Relaxed structures: Nb(110) on Zr-ended Zr2SnC(0001) (211 MAX structure)

The metal film is strained to fit the substrate, and the learned potential PET-MAD placed it. DFT then relaxed the substrate's upper half and the film's two nearest planes, with the rest of the film rigid.

The substrate's slab alone (10 C, 10 Sn and 20 Zr atoms), relaxed in r2SCAN+rVV10:
40
Lattice="-5.0483 2.9146 0 -1.6828 -8.7439 0 0 0 32.9389" pbc="T T F"
Sn -5.049 -6.799 5.5
Sn -1.683 -6.799 5.5
Sn -3.366 -3.885 5.5
Sn -5.049 -0.97 5.5
Sn -1.683 -0.97 5.5
Zr -5.048 -4.858 8.073
Zr -1.683 -4.858 8.073
Zr -3.365 -1.943 8.073
Zr -5.048 0.971 8.073
Zr -1.683 0.971 8.073
C -3.366 -5.829 9.316
C -5.048 -2.914 9.316
C -1.683 -2.914 9.316
C -3.366 0 9.316
C 0 0 9.316
Zr -1.683 -6.801 10.563
Zr -3.366 -3.886 10.563
Zr -5.048 -0.971 10.563
Zr -1.683 -0.971 10.563
Zr -3.366 1.943 10.563
Sn -5.048 -4.858 12.969
Sn -1.683 -4.858 12.969
Sn -3.366 -1.943 12.969
Sn -5.048 0.972 12.969
Sn -1.683 0.972 12.969
Zr -1.684 -6.805 15.391
Zr -3.367 -3.89 15.391
Zr -5.05 -0.976 15.391
Zr -1.684 -0.976 15.391
Zr -3.367 1.939 15.391
C -3.367 -5.834 16.645
C -5.05 -2.919 16.645
C -1.684 -2.919 16.645
C -3.367 -0.004 16.645
C -0.002 -0.004 16.645
Zr -5.05 -4.862 17.868
Zr -1.684 -4.862 17.868
Zr -3.367 -1.947 17.868
Zr -5.05 0.967 17.868
Zr -1.684 0.967 17.868

The strained film alone (24 Nb atoms), relaxed in r2SCAN+rVV10:
24
Lattice="-5.0483 2.9146 0 -1.6828 -8.7439 0 0 0 32.9389" pbc="T T F"
Nb -1.799 -7.921 20.434
Nb -4.324 -6.464 20.434
Nb -1.239 -5.007 20.434
Nb -3.763 -3.549 20.434
Nb -0.678 -2.092 20.434
Nb -3.202 -0.635 20.434
Nb -2.784 -5.737 22.532
Nb -5.309 -4.28 22.532
Nb -2.224 -2.822 22.532
Nb -4.748 -1.365 22.532
Nb -1.663 0.092 22.532
Nb -4.187 1.549 22.532
Nb -1.804 -7.923 24.781
Nb -4.328 -6.466 24.781
Nb -1.243 -5.008 24.781
Nb -3.767 -3.551 24.781
Nb -0.682 -2.094 24.781
Nb -3.206 -0.636 24.781
Nb -2.785 -5.737 27.111
Nb -5.309 -4.28 27.111
Nb -2.224 -2.822 27.111
Nb -4.749 -1.365 27.111
Nb -1.663 0.092 27.111
Nb -4.188 1.55 27.111
